Relaxed structures from a DFT study of one Cu atom on free-standing monolayer 1H-MoS2 with Nb in place of one Mo

They can include metastable forms and reference structures, such as a clean host or a free molecule. Learned potentials proposed many of the starting structures, and made any amorphous part.

A slab (CuMo26NbS54), relaxed in r2SCAN+rVV10:
82
Lattice="14.2758 8.2421 0 -14.2758 8.2421 0 0 0 17" pbc="T T F"
S -3.175 1.832 6.401
S 3.173 1.833 6.402
S -0.001 1.87 6.399
S -7.933 4.58 6.38
S -4.76 4.578 6.383
S -1.593 4.584 6.389
S 1.591 4.585 6.389
S 4.758 4.577 6.383
S 7.931 4.579 6.381
S -12.658 7.307 6.399
S -9.511 7.328 6.389
S -6.343 7.324 6.377
S -3.173 7.33 6.376
S -0.001 7.325 6.381
S 3.171 7.33 6.376
S 6.341 7.324 6.376
S 9.509 7.328 6.389
S 12.656 7.307 6.399
S -7.933 10.075 6.383
S -4.763 10.072 6.377
S -1.586 10.074 6.383
S 1.583 10.074 6.383
S 4.761 10.072 6.376
S 7.931 10.075 6.383
S -3.175 12.814 6.389
S -0.001 12.819 6.401
S 3.173 12.814 6.389
Mo -4.766 2.751 7.948
Mo 4.764 2.751 7.948
Mo -9.513 5.492 7.943
Mo -6.346 5.496 7.936
Mo -3.179 5.506 7.939
Mo -0.001 5.501 7.944
Mo 3.176 5.506 7.939
Mo 6.343 5.496 7.936
Mo 9.511 5.491 7.944
Mo -7.919 8.241 7.939
Mo -4.76 8.242 7.934
Mo -1.588 8.242 7.936
Mo 1.586 8.242 7.936
Mo 4.758 8.242 7.933
Mo 7.917 8.241 7.939
Mo -6.345 10.989 7.936
Mo -3.181 10.98 7.939
Mo -0.001 10.982 7.948
Mo 3.179 10.979 7.938
Mo 6.343 10.989 7.936
Nb -0.001 0 7.951
Mo -1.611 2.77 7.962
Mo 1.608 2.771 7.962
Mo -11.073 8.25 7.962
Mo 11.071 8.25 7.962
Mo -1.596 13.705 7.962
Mo 1.593 13.705 7.962
S -3.191 1.842 9.511
S 3.189 1.842 9.511
S -7.927 4.576 9.495
S -4.764 4.587 9.497
S -1.601 4.61 9.504
S 1.599 4.61 9.504
S 4.762 4.587 9.497
S 7.925 4.576 9.495
S -9.485 7.323 9.503
S -6.337 7.325 9.494
S -3.176 7.335 9.494
S -0.001 7.332 9.495
S 3.174 7.335 9.494
S 6.335 7.325 9.494
S 9.482 7.323 9.504
S -7.922 10.074 9.497
S -4.765 10.067 9.494
S -1.592 10.065 9.497
S 1.59 10.065 9.497
S 4.763 10.067 9.493
S 7.92 10.074 9.497
S -3.193 12.794 9.504
S -0.001 12.801 9.511
S 3.191 12.794 9.503
S -0.001 1.944 9.564
S -12.593 7.27 9.564
S 12.592 7.271 9.564
Cu -0.001 0 10.624

A slab (CuMo26NbS54), relaxed in r2SCAN+rVV10:
82
Lattice="14.2758 8.2421 0 -14.2758 8.2421 0 0 0 17" pbc="T T F"
S -3.166 1.832 6.422
S 3.165 1.838 6.386
S -0.005 1.876 6.397
S -7.925 4.579 6.371
S -4.757 4.579 6.389
S -1.588 4.586 6.415
S 1.588 4.591 6.389
S 4.753 4.583 6.374
S 7.923 4.576 6.367
S -9.512 7.326 6.368
S -6.346 7.321 6.371
S -3.176 7.325 6.379
S 0.003 7.327 6.381
S 3.175 7.33 6.373
S 6.346 7.327 6.371
S 9.51 7.321 6.38
S 12.65 7.304 6.365
S -7.937 10.072 6.367
S -4.766 10.07 6.365
S -1.589 10.07 6.37
S 1.588 10.076 6.366
S 4.766 10.073 6.366
S 7.939 10.076 6.382
S -3.182 12.81 6.37
S -0.005 12.82 6.373
S 3.181 12.814 6.363
S 1.615 15.549 6.356
Mo 4.762 2.75 7.93
Mo -9.513 5.492 7.924
Mo -6.348 5.497 7.937
Mo 3.177 5.508 7.94
Mo 6.343 5.495 7.927
Mo -11.086 8.24 7.932
Mo -7.929 8.24 7.925
Mo -4.766 8.246 7.928
Mo -1.588 8.246 7.933
Mo 4.762 8.245 7.927
Mo 7.925 8.238 7.935
Mo 1.592 8.252 7.929
Mo -6.351 10.986 7.923
Mo -3.182 10.981 7.925
Mo -0.001 10.987 7.924
Mo 3.18 10.986 7.921
Mo 6.343 10.99 7.929
Mo -4.77 13.724 7.929
Mo -1.6 13.714 7.935
Mo 1.598 13.716 7.925
Nb -0.002 16.462 7.946
Mo -4.771 2.758 7.955
Mo -1.592 2.766 7.961
Mo 1.605 2.776 7.958
Mo -3.19 5.511 7.952
Mo 0.016 5.513 7.954
Mo 11.084 8.22 7.953
S -4.774 4.591 9.505
S 1.605 4.604 9.509
S 4.765 4.582 9.488
S -1.591 4.671 9.536
S -9.506 7.321 9.485
S -6.35 7.332 9.487
S 3.179 7.342 9.489
S 6.34 7.324 9.487
S 9.492 7.301 9.495
S -3.185 7.354 9.493
S 0.011 7.356 9.493
S 11.039 10.035 9.536
S -11.08 10.071 9.49
S -7.93 10.072 9.482
S -4.769 10.075 9.483
S -1.589 10.078 9.483
S 1.591 10.082 9.481
S 4.759 10.074 9.483
S 7.909 10.071 9.494
S -6.354 12.812 9.483
S -3.186 12.801 9.487
S 0.003 12.812 9.48
S 3.182 12.809 9.481
S 6.338 12.821 9.487
S -1.622 15.527 9.521
S 1.632 15.529 9.509
S 0.068 1.821 9.559
Cu -1.592 2.764 10.644

A slab (CuMo26NbS54), relaxed in r2SCAN+rVV10:
82
Lattice="14.2758 8.2421 0 -14.2758 8.2421 0 0 0 17" pbc="T T F"
S -0.001 1.839 6.412
S 3.174 1.831 6.406
S -7.937 4.583 6.389
S -4.759 4.58 6.383
S -1.588 4.576 6.393
S 1.585 4.576 6.393
S 4.757 4.58 6.383
S 7.934 4.583 6.389
S -9.506 7.33 6.398
S -6.336 7.327 6.38
S -3.169 7.326 6.382
S -0.001 7.323 6.389
S 3.166 7.326 6.383
S 6.334 7.327 6.38
S 9.504 7.33 6.398
S 12.658 7.308 6.445
S -7.926 10.077 6.385
S -4.752 10.078 6.388
S -1.582 10.074 6.402
S 1.58 10.074 6.403
S 4.75 10.079 6.389
S 7.923 10.077 6.386
S 11.099 10.073 6.406
S -3.163 12.826 6.421
S 3.16 12.826 6.422
S 1.615 15.55 6.445
S -0.001 12.825 6.464
Mo -4.77 2.755 7.946
Mo 4.768 2.755 7.946
Mo -6.342 5.498 7.939
Mo -3.175 5.499 7.942
Mo -0.001 5.496 7.948
Mo 3.172 5.499 7.942
Mo 6.34 5.498 7.939
Mo -7.911 8.244 7.944
Mo -4.754 8.242 7.94
Mo -1.589 8.235 7.948
Mo 1.586 8.235 7.948
Mo 4.751 8.242 7.94
Mo 7.909 8.244 7.944
Mo -6.342 10.991 7.943
Mo 6.34 10.991 7.944
Nb -0.001 0.006 8.021
Mo -1.599 2.762 7.966
Mo 1.597 2.762 7.966
Mo -9.508 5.495 7.96
Mo 9.506 5.495 7.959
Mo -11.055 8.258 7.972
Mo 11.053 8.258 7.972
Mo -3.177 10.983 7.961
Mo -0.001 10.959 7.975
Mo 3.175 10.983 7.961
Mo -1.611 13.717 8.009
Mo 1.609 13.717 8.01
S -3.199 1.858 9.513
S 3.197 1.858 9.513
S -7.918 4.577 9.504
S -4.763 4.587 9.498
S -1.595 4.597 9.509
S 1.592 4.597 9.509
S 4.761 4.587 9.498
S 7.916 4.577 9.503
S -9.468 7.33 9.514
S -6.331 7.325 9.498
S -3.176 7.323 9.501
S -0.001 7.321 9.505
S 3.174 7.323 9.501
S 6.329 7.325 9.498
S 9.465 7.33 9.514
S -1.6 10.045 9.516
S 1.598 10.045 9.516
S -7.921 10.077 9.5
S -4.767 10.065 9.504
S 4.765 10.065 9.505
S 7.919 10.077 9.5
S -3.209 12.799 9.535
S 3.207 12.799 9.535
S -0.001 1.896 9.561
S -12.568 7.335 9.605
S 12.566 7.335 9.605
S -0.002 12.751 9.576
Cu -0.001 14.69 10.62

A slab (CuMo26NbS54), relaxed in r2SCAN+rVV10:
82
Lattice="14.2758 8.2421 0 -14.2758 8.2421 0 0 0 17" pbc="T T F"
S 3.178 1.835 6.349
S 0.004 1.871 6.338
S -1.589 4.58 6.349
S 1.592 4.594 6.341
S 4.764 4.585 6.35
S -12.654 7.311 6.338
S -9.503 7.325 6.341
S -6.339 7.317 6.342
S -3.173 7.322 6.345
S -0.003 7.331 6.342
S 3.167 7.337 6.341
S -7.924 10.076 6.35
S 4.754 10.077 6.345
S 3.172 12.819 6.349
S 6.346 12.817 6.343
S -4.755 4.565 6.351
S 7.941 4.585 6.376
S 6.338 7.33 6.358
S 9.506 7.323 6.408
S 12.655 7.307 6.393
S -4.759 10.067 6.358
S -1.594 10.074 6.359
S 1.575 10.085 6.351
S 7.927 10.067 6.359
S 11.105 10.052 6.384
S -3.181 12.814 6.408
S -0.018 12.834 6.384
Nb 0.031 0.018 7.926
Mo -1.591 2.765 7.919
Mo 1.601 2.773 7.905
Mo 4.763 2.751 7.904
Mo -9.51 5.493 7.901
Mo -6.343 5.488 7.901
Mo -3.172 5.496 7.905
Mo 0.002 5.503 7.9
Mo 3.172 5.509 7.9
Mo 6.339 5.498 7.918
Mo -11.074 8.243 7.905
Mo -7.92 8.236 7.9
Mo -4.761 8.229 7.906
Mo -1.587 8.236 7.906
Mo 1.581 8.248 7.9
Mo 4.746 8.248 7.905
Mo 7.895 8.254 7.93
Mo -6.346 10.984 7.918
Mo -3.181 10.954 7.93
Mo -0.006 10.989 7.92
Mo 3.172 10.99 7.905
Mo 6.338 10.993 7.906
Mo 9.513 10.985 7.92
Mo 1.599 13.725 7.92
Mo 9.498 5.484 7.957
Mo 11.085 8.248 7.961
Mo -1.59 13.719 7.962
S 3.18 1.837 9.456
S -3.172 1.855 9.488
S 0.019 1.897 9.491
S -7.931 4.582 9.459
S -4.76 4.582 9.464
S -1.585 4.598 9.465
S 1.593 4.599 9.459
S 4.747 4.58 9.462
S 7.904 4.564 9.489
S -12.624 7.311 9.491
S -9.497 7.323 9.459
S -6.344 7.314 9.46
S -3.173 7.319 9.463
S 0.002 7.326 9.459
S 3.161 7.335 9.459
S 6.307 7.33 9.474
S 9.45 7.353 9.524
S -4.775 10.041 9.474
S -1.58 10.047 9.474
S -7.936 10.065 9.463
S 1.588 10.072 9.464
S 4.751 10.078 9.462
S 7.91 10.094 9.474
S -3.183 12.75 9.525
S 0.02 12.811 9.488
S 3.188 12.814 9.466
S 12.72 7.345 9.553
Cu 11.086 6.402 10.662

A slab (CuMo26NbS54), relaxed in r2SCAN+rVV10:
82
Lattice="14.2758 8.2421 0 -14.2758 8.2421 0 0 0 17" pbc="T T F"
Cu 11.084 8.219 6.356
S -1.544 15.494 7.441
S -3.172 1.886 7.465
S 0.018 1.863 7.479
S -4.768 4.579 7.507
S -1.577 4.593 7.506
S 1.596 4.581 7.514
S 4.753 4.559 7.518
S -9.503 7.304 7.519
S -6.346 7.306 7.518
S -3.173 7.312 7.514
S 0.003 7.318 7.518
S 3.166 7.314 7.518
S 6.314 7.303 7.508
S 9.434 7.264 7.465
S -7.937 10.045 7.52
S -4.77 10.04 7.512
S -1.586 10.046 7.512
S -11.095 10.055 7.52
S 1.588 10.053 7.518
S 4.751 10.055 7.513
S 7.912 10.061 7.496
S -6.366 12.776 7.507
S -3.185 12.771 7.491
S 0.013 12.782 7.509
S 3.182 12.794 7.515
S 6.342 12.806 7.514
S 1.643 15.528 7.491
Mo -1.577 2.754 9.047
Mo 7.907 8.228 9.048
Mo 11.084 8.217 9.039
Mo 9.501 10.975 9.046
Mo -4.767 13.693 9.046
Mo -1.602 13.686 9.042
Mo 1.598 2.751 9.066
Mo -6.346 5.475 9.072
Mo -3.173 5.481 9.066
Mo 0.005 5.49 9.072
Mo 3.174 5.487 9.076
Mo 6.34 5.474 9.068
Nb -14.258 8.235 9.054
Mo -11.08 8.222 9.075
Mo -7.925 8.217 9.079
Mo -4.76 8.217 9.074
Mo -1.588 8.224 9.073
Mo 1.585 8.229 9.078
Mo 4.751 8.226 9.073
Mo -9.516 10.971 9.076
Mo -6.351 10.959 9.072
Mo -3.182 10.958 9.061
Mo -0.002 10.965 9.07
Mo 3.175 10.969 9.075
Mo 6.341 10.971 9.063
Mo 1.596 13.703 9.067
Mo 4.763 13.714 9.076
S -0.001 1.857 10.635
S -4.758 4.551 10.619
S -1.586 4.566 10.621
S 1.59 4.573 10.631
S 4.76 4.563 10.631
S -9.507 7.302 10.637
S -6.341 7.3 10.635
S -3.173 7.304 10.63
S -0.002 7.314 10.634
S 3.171 7.315 10.636
S 6.343 7.31 10.622
S 9.509 7.304 10.586
S -4.761 10.049 10.628
S 11.105 10.047 10.578
S -11.105 10.058 10.627
S -7.932 10.051 10.634
S -1.593 10.056 10.626
S 1.584 10.06 10.633
S 4.762 10.057 10.63
S 7.932 10.052 10.612
S -6.345 12.797 10.62
S -3.182 12.792 10.611
S -0.01 12.804 10.613
S 3.175 12.797 10.632
S 6.347 12.796 10.629
S -1.628 15.53 10.602
S 1.617 15.532 10.643
